Relaxed structures: Fm-3m RbBr(110) on I-42d CuInSe2(110)

3 cells of RbBr(110) on 2 of CuInSe2(110), with [1-1-2] along [1-10]; the film is strained by −2.2% and −2.6% in the plane and +1.9% along its normal. The learned potential PET-MAD placed the film on the substrate, for up to three pairs of terminations. DFT then relaxed up to 6 Å on each side of the interface, with the rest of the substrate held and the rest of the film rigid, and the same atoms of each slab alone.

The interface (24 Br, 22 Cu, 22 In, 24 Rb and 44 Se atoms), relaxed in r2SCAN+rVV10:
136
Lattice="4.7131 6.689 0 -9.4933 6.689 0 0 0 56" pbc="T T F"
Se -6.941 7.616 7.58
Se 0.162 7.616 7.58
Se -2.388 4.078 7.747
Se -4.778 10.767 7.747
In -9.012 6.515 8.452
In -1.908 6.515 8.452
Cu -6.826 9.763 8.468
Cu 0.277 9.763 8.468
Cu -6.184 6.815 9.689
Cu 0.919 6.815 9.689
Se -5.91 4.343 9.793
Se 1.193 4.343 9.793
In -1.187 3.265 9.894
In -3.577 9.954 9.894
Se -3.761 7.378 10.025
Se 3.342 7.378 10.025
Se -7.209 7.451 11.793
Se -0.106 7.451 11.793
In -4.744 3.377 11.916
In 2.359 3.377 11.916
Cu -2.399 6.683 11.9
Cu 4.705 6.683 11.9
Se -2.302 4.273 12.051
Se -4.692 10.962 12.051
Se -1.115 0.937 13.841
Se -3.506 7.626 13.841
Cu -1.195 3.345 13.965
In -5.942 6.689 13.965
In 1.161 6.689 13.965
Cu -3.585 10.034 13.965
Se 1.099 4.08 14.088
Se -1.291 10.769 14.088
Se -2.453 4.08 15.887
Se -4.843 10.769 15.887
In 0 0 16.01
Cu -4.747 3.344 16.01
Cu 2.357 3.344 16.01
In -2.39 6.689 16.01
Se -7.057 7.626 16.134
Se 0.046 7.626 16.134
Se -5.862 4.282 17.932
Se 1.241 4.282 17.932
In -1.195 3.345 18.056
Cu -5.942 6.689 18.056
Cu 1.161 6.689 18.056
In -3.585 10.034 18.056
Se -3.648 7.424 18.18
Se 3.455 7.424 18.18
Se -7.199 7.424 19.978
Se -0.096 7.424 19.978
Cu 0 0 20.102
In -4.747 3.344 20.102
In 2.357 3.344 20.102
Cu -2.39 6.689 20.102
Se -2.31 4.282 20.225
Se -4.701 10.971 20.225
Se -1.115 0.937 22.024
Se -3.506 7.626 22.024
Cu -1.195 3.345 22.147
In -5.942 6.689 22.147
In 1.161 6.689 22.147
Cu -3.585 10.034 22.147
Se 1.099 4.08 22.271
Se -1.291 10.769 22.271
Se -2.464 4.083 24.037
Se -4.843 10.762 24.073
Cu 2.347 3.363 24.22
In -2.401 6.688 24.184
Cu -0.033 10.02 24.191
In -4.785 13.369 24.186
Se -7.068 7.636 24.302
Se 0.032 7.617 24.32
Se -5.82 4.268 26.134
In -1.201 3.353 26.198
Se 1.239 4.291 26.161
Cu -6.002 6.661 26.23
In -3.547 10.07 26.238
Cu 0.975 6.683 26.332
Se 3.333 7.429 26.298
Se -3.696 7.452 26.331
Cu -9.179 6.5 27.606
Cu -1.945 6.503 27.564
In -6.967 9.861 28.144
Se -7.105 7.333 28.225
In 0.052 9.888 28.22
Se -2.283 4.281 28.356
Se 0.056 7.337 28.426
Se -4.638 10.977 28.429
Br -1.347 10.411 30.51
Rb 2.704 7.097 30.668
Br 2.081 3.677 30.867
Rb -2.037 6.71 31.082
Rb -6.901 6.882 31.37
Br -2.152 3.473 31.726
Rb -4.662 10.285 33.481
Br -9.312 6.866 33.605
Br 0.242 6.917 33.595
Br -4.477 6.993 33.616
Rb -4.591 3.55 33.695
Rb 0.249 3.591 33.743
Br -2.164 3.586 36.103
Rb -6.91 6.93 36.103
Rb -2.175 6.93 36.103
Rb 2.56 6.93 36.103
Br -6.922 10.275 36.103
Br -2.186 10.275 36.103
Rb -4.532 3.586 38.574
Rb 0.204 3.585 38.574
Br -9.278 6.93 38.574
Br -4.543 6.93 38.574
Br 0.193 6.93 38.574
Rb -4.554 10.275 38.574
Br -2.164 3.586 41.044
Rb -6.91 6.93 41.044
Rb -2.175 6.93 41.044
Rb 2.56 6.93 41.044
Br -6.922 10.275 41.044
Br -2.186 10.275 41.044
Rb -4.532 3.586 43.515
Rb 0.204 3.585 43.515
Br -9.278 6.93 43.515
Br -4.543 6.93 43.515
Br 0.193 6.93 43.515
Rb -4.554 10.275 43.515
Br -2.161 3.596 46.021
Rb -6.913 6.939 46.017
Rb -2.177 6.939 46.017
Rb 2.558 6.939 46.017
Br -6.918 10.285 46.021
Br -2.183 10.285 46.021
Rb -4.529 3.587 48.399
Rb 0.206 3.587 48.399
Br -9.283 6.934 48.412
Br -4.547 6.934 48.412
Br 0.188 6.934 48.412
Rb -4.552 10.276 48.399

The strained slab of Fm-3m RbBr(110) alone (24 Br and 24 Rb atoms), relaxed in r2SCAN+rVV10:
48
Lattice="4.7131 6.689 0 -9.4933 6.689 0 0 0 30.24" pbc="T T F"
Br -2.14 3.583 6.513
Rb -2.214 6.92 6.546
Rb 2.529 6.921 6.543
Br -6.878 10.268 6.506
Br -2.151 10.265 6.52
Rb -6.923 6.921 6.552
Rb -4.512 3.581 8.919
Rb 0.222 3.584 8.902
Br -9.295 6.927 8.923
Br -4.552 6.926 8.938
Br 0.168 6.925 8.917
Rb -4.539 10.267 8.915
Br -2.162 3.586 11.425
Rb -6.909 6.93 11.425
Rb -2.173 6.93 11.425
Rb 2.562 6.93 11.425
Br -6.92 10.275 11.425
Br -2.185 10.275 11.425
Rb -4.53 3.586 13.896
Rb 0.206 3.586 13.896
Br -9.277 6.93 13.896
Br -4.541 6.93 13.896
Br 0.194 6.93 13.896
Rb -4.552 10.275 13.896
Br -2.162 3.586 16.367
Rb -6.909 6.93 16.367
Rb -2.173 6.93 16.367
Rb 2.562 6.93 16.367
Br -6.92 10.275 16.367
Br -2.185 10.275 16.367
Rb -4.53 3.586 18.837
Rb 0.206 3.586 18.837
Br -9.277 6.93 18.837
Br -4.541 6.93 18.837
Br 0.194 6.93 18.837
Rb -4.552 10.275 18.837
Br -2.159 3.596 21.343
Rb -6.911 6.939 21.339
Rb -2.176 6.939 21.339
Rb 2.56 6.939 21.339
Br -6.917 10.285 21.343
Br -2.181 10.285 21.343
Rb -4.528 3.587 23.722
Rb 0.208 3.587 23.722
Br -9.281 6.934 23.734
Br -4.545 6.934 23.734
Br 0.19 6.934 23.734
Rb -4.55 10.276 23.722
